Relaxed crystal structures

TiFe3N (P4/mmm), relaxed in r2SCAN:
{"group": "P4/mmm", "cell": {"a": 2.954, "c": 6.45}, "sites": [["N", "1a", 0, 0, 0], ["Ti", "1c", 0.5, 0.5, 0], ["Fe", "2g", 0, 0, 0.2984], ["Fe", "1d", 0.5, 0.5, 0.5]]}

VFe3N (P4/mmm), relaxed in r2SCAN:
{"group": "P4/mmm", "cell": {"a": 2.883, "c": 6.568}, "sites": [["N", "1a", 0, 0, 0], ["V", "1c", 0.5, 0.5, 0], ["Fe", "2g", 0, 0, 0.2915], ["Fe", "1d", 0.5, 0.5, 0.5]]}

MnFe3N (P4/mmm), relaxed in r2SCAN:
{"group": "P4/mmm", "cell": {"a": 2.925, "c": 6.516}, "sites": [["N", "1a", 0, 0, 0], ["Mn", "1c", 0.5, 0.5, 0], ["Fe", "2g", 0, 0, 0.293], ["Fe", "1d", 0.5, 0.5, 0.5]]}

Fe3RhN (P4/mmm), relaxed in r2SCAN:
{"group": "P4/mmm", "cell": {"a": 2.962, "c": 6.733}, "sites": [["N", "1a", 0, 0, 0], ["Fe", "1c", 0.5, 0.5, 0], ["Fe", "2g", 0, 0, 0.2793], ["Rh", "1d", 0.5, 0.5, 0.5]]}

TiFe3N (P4/nmm), relaxed in r2SCAN:
{"group": "P4/nmm", "origin": 2, "cell": {"a": 2.955, "c": 12.641}, "sites": [["N", "2c", 0.25, 0.25, 0.0788], ["Ti", "2c", 0.25, 0.25, 0.9133], ["Fe", "2c", 0.25, 0.25, 0.2342], ["Fe", "2c", 0.25, 0.25, 0.6636], ["Fe", "2c", 0.25, 0.25, 0.4458]]}

ScFe3N (P4/mmm), relaxed in r2SCAN:
{"group": "P4/mmm", "cell": {"a": 3.094, "c": 6.395}, "sites": [["N", "1a", 0, 0, 0], ["Sc", "1c", 0.5, 0.5, 0], ["Fe", "2g", 0, 0, 0.3044], ["Fe", "1d", 0.5, 0.5, 0.5]]}

TiFe3N (P4/mmm), relaxed in PBE:
{"group": "P4/mmm", "cell": {"a": 2.955, "c": 6.421}, "sites": [["N", "1a", 0, 0, 0], ["Ti", "1c", 0.5, 0.5, 0], ["Fe", "2g", 0, 0, 0.2968], ["Fe", "1d", 0.5, 0.5, 0.5]]}

Fe3RhN (Pm-3m), relaxed in PBE:
{"group": "Pm-3m", "cell": {"a": 3.837}, "sites": [["Fe", "3c", 0, 0.5, 0.5], ["Rh", "1a", 0, 0, 0], ["N", "1b", 0.5, 0.5, 0.5]]}
